Relaxed surfaces of RaSn2O5 (P21/c)

Miller indices refer to the conventional cell with roughly a = 6.0 Å, b = 16.1 Å, c = 5.8 Å, beta = 120.2°. A slab's termination, or an adsorbate's site, needn't be the most stable one. Unless it was free, the lattice is the bulk crystal's, which may come from another functional.

A (010) slab (20 O, 4 Ra and 8 Sn atoms), relaxed in r2SCAN:
32
Lattice="5.7581 0 0 2.7103 5.2282 0 0 0 29.6942" pbc="T T F"
Ra 5.659 1.643 8.073
O 4.126 4.29 8.08
O 7.014 4.276 8.557
O 2.772 1.657 8.651
Sn 2.87 3.486 9.487
Sn 5.399 5.059 9.492
O 4.886 3.098 10.322
O 0.683 0.156 10.39
O 3.559 0.127 11.322
O 2.017 3.114 11.313
Sn 5.764 3.428 12.124
Sn 8.295 5.012 12.219
O 5.666 1.626 13.024
O 4.164 4.196 13.134
O 6.997 4.199 13.603
Ra 2.788 1.62 13.711
Ra 5.68 3.608 15.983
O 1.471 1.029 16.091
O 4.305 1.033 16.56
O 2.802 3.602 16.671
Sn 0.173 0.216 17.475
Sn 2.705 1.8 17.57
O 6.451 2.115 18.382
O 4.91 5.102 18.372
O 7.786 5.072 19.305
O 3.582 2.13 19.373
Sn 3.07 0.17 20.202
Sn 5.598 1.742 20.207
O 5.696 3.571 21.043
O 1.454 0.953 21.137
O 4.342 0.938 21.614
Ra 2.809 3.585 21.621

A (010) slab (40 O, 8 Ra and 16 Sn atoms), relaxed in r2SCAN with the first 32 atoms held:
64
Lattice="5.7581 0 0 2.7103 5.2282 0 0 0 45.8416" pbc="T T F"
Ra 5.736 3.651 16.034
O 1.539 1.058 16.122
O 4.37 1.073 16.599
O 2.865 3.651 16.728
Sn 0.235 0.264 17.512
Sn 2.77 1.84 17.59
O 6.511 2.178 18.372
O 4.957 5.179 18.426
O 7.836 5.179 19.342
O 3.632 2.178 19.396
Sn 5.649 1.84 20.178
Sn 3.114 0.264 20.256
O 5.744 3.651 21.04
O 1.491 1.073 21.169
O 4.418 1.058 21.646
Ra 2.857 3.651 21.734
Ra 5.611 1.577 24.107
O 4.05 4.17 24.196
O 6.977 4.155 24.673
O 2.724 1.577 24.801
Sn 5.355 4.964 25.586
Sn 2.819 3.389 25.664
O 4.836 3.05 26.445
O 0.632 0.05 26.5
O 3.511 0.05 27.415
O 1.957 3.05 27.47
Sn 5.698 3.389 28.251
Sn 8.234 4.964 28.33
O 5.603 1.577 29.114
O 4.098 4.155 29.242
O 6.929 4.17 29.719
Ra 2.732 1.577 29.808
Ra 5.717 1.676 8.11
O 4.183 4.321 8.119
O 7.07 4.306 8.596
O 2.83 1.689 8.692
Sn 2.927 3.518 9.527
Sn 5.455 5.09 9.531
O 0.742 0.191 10.428
O 4.945 3.133 10.363
O 3.617 0.16 11.361
O 2.075 3.148 11.354
Sn 5.822 3.464 12.167
Sn 8.355 5.047 12.259
O 5.727 1.661 13.062
O 4.221 4.229 13.174
O 7.057 4.236 13.646
Ra 2.849 1.657 13.744
Ra 5.619 3.571 32.098
O 1.411 0.993 32.196
O 4.247 0.999 32.668
O 2.741 3.568 32.779
Sn 0.114 0.181 33.583
Sn 2.646 1.765 33.675
O 6.393 2.08 34.487
O 4.851 5.068 34.481
O 7.727 5.037 35.414
O 3.524 2.095 35.479
Sn 3.013 0.139 36.31
Sn 5.542 1.71 36.315
O 1.398 0.922 37.246
O 5.639 3.539 37.15
O 4.286 0.907 37.722
Ra 2.751 3.552 37.732
